Relaxed crystal structures

Na3Ag8Pb (R3m), relaxed in r2SCAN:
{"group": "R3m", "cell": {"a": 5.614, "c": 27.383}, "sites": [["Na", "3a", 0, 0, 0], ["Na", "3a", 0, 0, 0.1265], ["Na", "3a", 0, 0, 0.5015], ["Ag", "3a", 0, 0, 0.314], ["Ag", "3a", 0, 0, 0.8137], ["Ag", "9b", 0.1663, 0.8337, 0.8971], ["Ag", "9b", 0.1667, 0.8333, 0.397], ["Pb", "3a", 0, 0, 0.6248]]}

Rb3LiPb4 (Cmcm), relaxed in r2SCAN:
{"group": "Cmcm", "cell": {"a": 7.243, "b": 16.43, "c": 10.663}, "sites": [["Rb", "4c", 0, 0.2228, 0.25], ["Rb", "8f", 0, 0.3867, 0.5428], ["Li", "4a", 0, 0, 0], ["Pb", "8f", 0, 0.1671, 0.607], ["Pb", "8g", 0.219, 0.9663, 0.25]]}

K3LiPb4 (Cmcm), relaxed in r2SCAN:
{"group": "Cmcm", "cell": {"a": 7.025, "b": 16.005, "c": 10.42}, "sites": [["K", "4c", 0, 0.2216, 0.25], ["K", "8f", 0, 0.3876, 0.5418], ["Li", "4a", 0, 0, 0], ["Pb", "8f", 0, 0.1719, 0.6035], ["Pb", "8g", 0.2277, 0.9647, 0.25]]}

Cs3AuPb4 (Pmmn), relaxed in HSEsol:
{"group": "Pmmn", "origin": 2, "cell": {"a": 7.306, "b": 14.015, "c": 6.838}, "sites": [["Cs", "2a", 0.25, 0.25, 0.0434], ["Cs", "4e", 0.25, 0.0012, 0.6753], ["Au", "2b", 0.25, 0.75, 0.8167], ["Pb", "4e", 0.25, 0.6366, 0.1699], ["Pb", "4f", 0.5276, 0.25, 0.5331]]}
